Relaxed structures: Cs2ScCl5

In Cs2ScCl5, one Sc atom in 4 was replaced by Mg, Zr or Hf. All runs used one cell of 32 atoms, in which the atoms and the lattice relaxed.

Mg substituting for Sc in Cs2ScCl5 (P4/mmm), 1 in 4, spin-polarized, relaxed in r2SCAN (VASP):
{"group": "I4/mmm", "cell": {"a": 10.501, "c": 20.284}, "sites": [["Cl", "4e", 0, 0, 0.1269], ["Cl", "4e", 0, 0, 0.3756], ["Cl", "8i", 0, 0.2319, 0], ["Cl", "8j", 0, 0.2357, 0.5], ["Cl", "16n", 0, 0.2358, 0.2517], ["Cs", "16m", 0.2483, 0.2483, 0.1261], ["Mg", "2a", 0, 0, 0], ["Sc", "2b", 0, 0, 0.5], ["Sc", "4e", 0, 0, 0.2488]]}

Mg substituting for Sc in Cs2ScCl5 (P4/mmm), 1 in 4, spin-polarized, relaxed in PBEsol (VASP):
{"group": "I4/mmm", "cell": {"a": 10.337, "c": 20.074}, "sites": [["Cl", "4e", 0, 0, 0.1273], ["Cl", "4e", 0, 0, 0.3756], ["Cl", "8i", 0, 0.2353, 0], ["Cl", "8j", 0, 0.2374, 0.5], ["Cl", "16n", 0, 0.2377, 0.2521], ["Cs", "16m", 0.2476, 0.2476, 0.1252], ["Mg", "2a", 0, 0, 0], ["Sc", "2b", 0, 0, 0.5], ["Sc", "4e", 0, 0, 0.2491]]}

Zr substituting for Sc in Cs2ScCl5 (P4/mmm), 1 in 4, spin-polarized, relaxed in r2SCAN (VASP):
{"group": "I4/mmm", "cell": {"a": 10.613, "c": 20.215}, "sites": [["Cl", "4e", 0, 0, 0.1256], ["Cl", "4e", 0, 0, 0.3751], ["Cl", "8i", 0, 0.2374, 0], ["Cl", "8j", 0, 0.2331, 0.5], ["Cl", "16n", 0, 0.2337, 0.2501], ["Cs", "16m", 0.2487, 0.2487, 0.3737], ["Sc", "2b", 0, 0, 0.5], ["Sc", "4e", 0, 0, 0.2497], ["Zr", "2a", 0, 0, 0]]}

Zr substituting for Sc in Cs2ScCl5 (P4/mmm), 1 in 4, spin-polarized, relaxed in PBEsol (VASP):
{"group": "I4/mmm", "cell": {"a": 10.468, "c": 19.963}, "sites": [["Cl", "4e", 0, 0, 0.1252], ["Cl", "4e", 0, 0, 0.375], ["Cl", "8i", 0, 0.2384, 0], ["Cl", "8j", 0, 0.2348, 0.5], ["Cl", "16n", 0, 0.2355, 0.2499], ["Cs", "16m", 0.2481, 0.2481, 0.3731], ["Sc", "2b", 0, 0, 0.5], ["Sc", "4e", 0, 0, 0.2495], ["Zr", "2a", 0, 0, 0]]}

Hf substituting for Sc in Cs2ScCl5 (P4/mmm), 1 in 4, spin-polarized, relaxed in r2SCAN (VASP):
{"group": "I4/mmm", "cell": {"a": 10.622, "c": 20.126}, "sites": [["Cl", "4e", 0, 0, 0.1229], ["Cl", "4e", 0, 0, 0.3746], ["Cl", "8i", 0, 0.2325, 0], ["Cl", "8j", 0, 0.2341, 0.5], ["Cl", "16n", 0, 0.2345, 0.2484], ["Cs", "16m", 0.2469, 0.2469, 0.3725], ["Hf", "2a", 0, 0, 0], ["Sc", "2b", 0, 0, 0.5], ["Sc", "4e", 0, 0, 0.2489]]}

Hf substituting for Sc in Cs2ScCl5 (P4/mmm), 1 in 4, spin-polarized, relaxed in PBEsol (VASP):
{"group": "I4/mmm", "cell": {"a": 10.475, "c": 19.893}, "sites": [["Cl", "4e", 0, 0, 0.1232], ["Cl", "4e", 0, 0, 0.3745], ["Cl", "8i", 0, 0.2344, 0], ["Cl", "8j", 0, 0.2356, 0.5], ["Cl", "16n", 0, 0.236, 0.2485], ["Cs", "16m", 0.2464, 0.2464, 0.3722], ["Hf", "2a", 0, 0, 0], ["Sc", "2b", 0, 0, 0.5], ["Sc", "4e", 0, 0, 0.249]]}
